Relaxed structures: Hf2V2C3

In Hf2V2C3, every V atom was replaced by Al or W. Each began in the structure of Hf2V2C3, and the atoms and the lattice relaxed within its symmetry.

Hf2V2C3 (C2/m), relaxed in r2SCAN (VASP):
{"group": "C2/m", "cell": {"a": 10.688, "b": 3.15, "c": 5.255, "beta": 107.54}, "sites": [["C", "2a", 0, 0, 0], ["C", "4i", 0.2476, 0, 0.7398], ["Hf", "4i", 0.1134, 0.5, 0.8429], ["V", "4i", 0.1491, 0, 0.3437]]}

Hf2V2C3 (C2/m), relaxed in PBEsol (GPAW):
{"group": "C2/m", "cell": {"a": 10.651, "b": 3.138, "c": 5.235, "beta": 107.48}, "sites": [["C", "2a", 0, 0, 0], ["C", "4i", 0.2477, 0, 0.7399], ["Hf", "4i", 0.1132, 0.5, 0.8425], ["V", "4i", 0.1493, 0, 0.3437]]}

Hf2Al2C3 (C2/m), relaxed in PBEsol (GPAW):
{"group": "C2/m", "cell": {"a": 10.782, "b": 3.228, "c": 5.291, "beta": 107.59}, "sites": [["Al", "4i", 0.1526, 0, 0.3441], ["C", "2a", 0, 0, 0], ["C", "4i", 0.2415, 0, 0.7399], ["Hf", "4i", 0.1164, 0.5, 0.858]]}

Hf2Al2C3 (C2/m), held on the lattice of Hf2V2C3, relaxed in r2SCAN (VASP):
{"group": "C2/m", "cell": {"a": 10.688, "b": 3.15, "c": 5.255, "beta": 107.54}, "sites": [["Al", "4i", 0.1519, 0, 0.3452], ["C", "2a", 0, 0, 0], ["C", "4i", 0.2425, 0, 0.7402], ["Hf", "4i", 0.1158, 0.5, 0.8522]]}

Hf2Al2C3 (C2/m), held on the lattice of Hf2V2C3, relaxed in PBEsol (GPAW):
{"group": "C2/m", "cell": {"a": 10.651, "b": 3.138, "c": 5.235, "beta": 107.48}, "sites": [["Al", "4i", 0.1508, 0, 0.3453], ["C", "2a", 0, 0, 0], ["C", "4i", 0.243, 0, 0.7408], ["Hf", "4i", 0.1158, 0.5, 0.8519]]}
